Relaxed structures from a DFT study of CH3C(C)CO adsorbed on Ru(0001)

They can include metastable forms and reference structures, such as a clean host or a free molecule. Learned potentials proposed many of the starting structures, and made any amorphous part.

A slab (C4H3ORu64), relaxed in rev-vdW-DF2 with the first 32 atoms held:
72
Lattice="10.8425 0 0 -5.4212 9.3898 0 0 0 25" pbc="T T F"
Ru 0 1.565 6
Ru 2.711 1.565 6
Ru 5.421 1.565 6
Ru 8.132 1.565 6
Ru -1.355 3.912 6
Ru 1.355 3.912 6
Ru 4.066 3.912 6
Ru 6.777 3.912 6
Ru -2.711 6.26 6
Ru 0 6.26 6
Ru 2.711 6.26 6
Ru 5.421 6.26 6
Ru -4.066 8.607 6
Ru -1.355 8.607 6
Ru 1.355 8.607 6
Ru 4.066 8.607 6
Ru 1.355 0.783 8.138
Ru 4.066 0.783 8.138
Ru 6.777 0.783 8.138
Ru 9.487 0.783 8.138
Ru 0 3.13 8.138
Ru 2.711 3.13 8.138
Ru 5.421 3.13 8.138
Ru 8.132 3.13 8.138
Ru -1.355 5.477 8.138
Ru 1.355 5.477 8.138
Ru 4.066 5.477 8.138
Ru 6.777 5.477 8.138
Ru -2.711 7.825 8.138
Ru 0 7.825 8.138
Ru 2.711 7.825 8.138
Ru 5.421 7.825 8.138
Ru 0.006 6.238 10.237
Ru -1.372 8.611 10.247
Ru 4.073 8.605 10.25
Ru 0.009 1.548 10.278
Ru 2.719 1.559 10.268
Ru 5.434 1.563 10.273
Ru 8.133 1.559 10.284
Ru -1.351 3.919 10.283
Ru 1.345 3.9 10.268
Ru 4.072 3.906 10.27
Ru 6.782 3.909 10.267
Ru -2.69 6.247 10.278
Ru 2.714 6.259 10.283
Ru 5.429 6.258 10.269
Ru -4.069 8.603 10.271
Ru 1.371 8.612 10.261
Ru 1.376 0.773 12.333
Ru 4.042 0.79 12.32
Ru 9.515 0.793 12.326
Ru -0.005 3.072 12.331
Ru 2.703 3.128 12.33
Ru 5.422 3.14 12.328
Ru 8.142 3.159 12.34
Ru 4.066 5.473 12.335
Ru 6.809 5.479 12.338
Ru -2.749 7.843 12.325
Ru 5.4 7.809 12.329
Ru -0.035 7.869 12.316
Ru 6.797 0.799 12.402
Ru -1.393 5.448 12.446
Ru 1.445 5.414 12.394
Ru 2.719 7.787 12.41
C 0.087 6.238 13.603
C 1.413 8.245 13.973
O 6.974 0.086 14.392
C 0.326 7.382 14.448
H -1.531 7.336 15.531
C -0.524 7.766 15.624
H -0.592 8.86 15.714
H -0.067 7.378 16.549

A slab (C4H3ORu64), relaxed in rev-vdW-DF2 with the first 32 atoms held:
72
Lattice="10.8425 0 0 -5.4212 9.3898 0 0 0 25" pbc="T T F"
Ru 0 1.565 6
Ru 2.711 1.565 6
Ru 5.421 1.565 6
Ru 8.132 1.565 6
Ru -1.355 3.912 6
Ru 1.355 3.912 6
Ru 4.066 3.912 6
Ru 6.777 3.912 6
Ru -2.711 6.26 6
Ru 0 6.26 6
Ru 2.711 6.26 6
Ru 5.421 6.26 6
Ru -4.066 8.607 6
Ru -1.355 8.607 6
Ru 1.355 8.607 6
Ru 4.066 8.607 6
Ru 1.355 0.783 8.138
Ru 4.066 0.783 8.138
Ru 6.777 0.783 8.138
Ru 9.487 0.783 8.138
Ru 0 3.13 8.138
Ru 2.711 3.13 8.138
Ru 5.421 3.13 8.138
Ru 8.132 3.13 8.138
Ru -1.355 5.477 8.138
Ru 1.355 5.477 8.138
Ru 4.066 5.477 8.138
Ru 6.777 5.477 8.138
Ru -2.711 7.825 8.138
Ru 0 7.825 8.138
Ru 2.711 7.825 8.138
Ru 5.421 7.825 8.138
Ru 1.368 3.9 10.235
Ru -2.715 6.256 10.229
Ru 0.017 1.556 10.277
Ru 2.716 1.568 10.277
Ru 5.429 1.56 10.267
Ru 8.142 1.563 10.267
Ru -1.341 3.925 10.298
Ru 4.064 3.906 10.272
Ru 6.792 3.913 10.266
Ru -0.005 6.253 10.294
Ru 2.725 6.258 10.268
Ru 5.438 6.255 10.272
Ru -4.055 8.592 10.279
Ru -1.351 8.592 10.27
Ru 1.362 8.604 10.27
Ru 4.069 8.602 10.267
Ru 1.367 0.723 12.33
Ru 4.063 0.785 12.335
Ru 6.781 0.784 12.324
Ru 9.492 0.773 12.337
Ru 5.399 3.127 12.333
Ru 8.145 3.118 12.337
Ru 4.12 5.495 12.326
Ru 6.78 5.459 12.327
Ru -2.701 7.819 12.325
Ru 2.723 7.824 12.329
Ru 5.414 7.819 12.327
Ru 0.013 7.869 12.335
Ru -0.091 3.048 12.392
Ru 2.797 3.087 12.42
Ru 1.368 5.548 12.363
Ru -1.333 5.46 12.46
C 1.347 3.835 13.547
C -0.36 5.383 14.3
C 0.991 4.841 14.494
O -1.041 6.026 15.088
H 2.843 4.961 15.572
C 1.781 5.2 15.719
H 1.675 6.269 15.951
H 1.41 4.63 16.587

A slab (C4H3ORu64), relaxed in rev-vdW-DF2 with the first 32 atoms held:
72
Lattice="10.8425 0 0 -5.4212 9.3898 0 0 0 25" pbc="T T F"
Ru 0 1.565 6
Ru 2.711 1.565 6
Ru 5.421 1.565 6
Ru 8.132 1.565 6
Ru -1.355 3.912 6
Ru 1.355 3.912 6
Ru 4.066 3.912 6
Ru 6.777 3.912 6
Ru -2.711 6.26 6
Ru 0 6.26 6
Ru 2.711 6.26 6
Ru 5.421 6.26 6
Ru -4.066 8.607 6
Ru -1.355 8.607 6
Ru 1.355 8.607 6
Ru 4.066 8.607 6
Ru 1.355 0.783 8.138
Ru 4.066 0.783 8.138
Ru 6.777 0.783 8.138
Ru 9.487 0.783 8.138
Ru 0 3.13 8.138
Ru 2.711 3.13 8.138
Ru 5.421 3.13 8.138
Ru 8.132 3.13 8.138
Ru -1.355 5.477 8.138
Ru 1.355 5.477 8.138
Ru 4.066 5.477 8.138
Ru 6.777 5.477 8.138
Ru -2.711 7.825 8.138
Ru 0 7.825 8.138
Ru 2.711 7.825 8.138
Ru 5.421 7.825 8.138
Ru 1.361 3.881 10.247
Ru 5.43 6.265 10.237
Ru 4.093 8.597 10.232
Ru 0 1.562 10.27
Ru 2.717 1.552 10.282
Ru 5.415 1.557 10.27
Ru 8.14 1.553 10.267
Ru -1.347 3.908 10.269
Ru 4.065 3.917 10.282
Ru 6.775 3.906 10.274
Ru -2.704 6.256 10.274
Ru -0.019 6.268 10.26
Ru 2.729 6.259 10.251
Ru -4.055 8.606 10.278
Ru -1.349 8.6 10.253
Ru 1.364 8.597 10.286
Ru 4.085 0.737 12.332
Ru 1.336 0.76 12.331
Ru 6.772 0.817 12.334
Ru 9.472 0.757 12.33
Ru -0.029 3.108 12.322
Ru 5.449 3.122 12.334
Ru 8.137 3.124 12.328
Ru 1.296 5.428 12.329
Ru -1.408 5.453 12.337
Ru 6.743 5.473 12.322
Ru -2.703 7.81 12.331
Ru 5.417 7.812 12.325
Ru 2.723 3.101 12.388
Ru 4.05 5.462 12.416
Ru 2.709 7.883 12.41
Ru 0.035 7.825 12.457
C 1.494 7.004 13.705
C 2.793 4.958 14.008
O 2.904 3.727 14.418
C 1.699 5.821 14.487
C 0.831 5.405 15.639
H -0.153 5.889 15.573
H 0.707 4.313 15.658
H 1.301 5.708 16.589
